Relaxed crystal structures

LiZrPt2 (P4/mmm), relaxed in r2SCAN:
{"group": "P4/mmm", "cell": {"a": 3.365, "c": 5.696}, "sites": [["Li", "1a", 0, 0, 0], ["Zr", "1b", 0, 0, 0.5], ["Pt", "2h", 0.5, 0.5, 0.2376]]}

LiTiNi2 (Fm-3m), relaxed in r2SCAN:
{"group": "Fm-3m", "cell": {"a": 5.769}, "sites": [["Li", "4a", 0, 0, 0], ["Ti", "4b", 0.5, 0.5, 0.5], ["Ni", "8c", 0.25, 0.25, 0.25]]}

LiHfPd2 (Fm-3m), relaxed in r2SCAN:
{"group": "Fm-3m", "cell": {"a": 6.345}, "sites": [["Li", "4a", 0, 0, 0], ["Hf", "4b", 0.5, 0.5, 0.5], ["Pd", "8c", 0.25, 0.25, 0.25]]}

LiTiPd2 (P4/mmm), relaxed in r2SCAN:
{"group": "P4/mmm", "cell": {"a": 3.166, "c": 5.782}, "sites": [["Li", "1a", 0, 0, 0], ["Ti", "1b", 0, 0, 0.5], ["Pd", "2h", 0.5, 0.5, 0.2475]]}

LiTiNi2 (Fm-3m), relaxed in PBEsol:
{"group": "Fm-3m", "cell": {"a": 5.742}, "sites": [["Li", "4a", 0, 0, 0], ["Ti", "4b", 0.5, 0.5, 0.5], ["Ni", "8c", 0.25, 0.25, 0.25]]}

NaTiNi2 (Fm-3m), relaxed in r2SCAN:
{"group": "Fm-3m", "cell": {"a": 6.05}, "sites": [["Na", "4a", 0, 0, 0], ["Ti", "4b", 0.5, 0.5, 0.5], ["Ni", "8c", 0.25, 0.25, 0.25]]}

LiZrPd2 (P4/mmm), relaxed in r2SCAN:
{"group": "P4/mmm", "cell": {"a": 3.328, "c": 5.874}, "sites": [["Li", "1a", 0, 0, 0], ["Zr", "1b", 0, 0, 0.5], ["Pd", "2h", 0.5, 0.5, 0.2377]]}

LiTiPd2 (I4/mmm), relaxed in r2SCAN:
{"group": "I4/mmm", "cell": {"a": 4.08, "c": 6.856}, "sites": [["Li", "2a", 0, 0, 0], ["Ti", "2b", 0, 0, 0.5], ["Pd", "4d", 0, 0.5, 0.25]]}
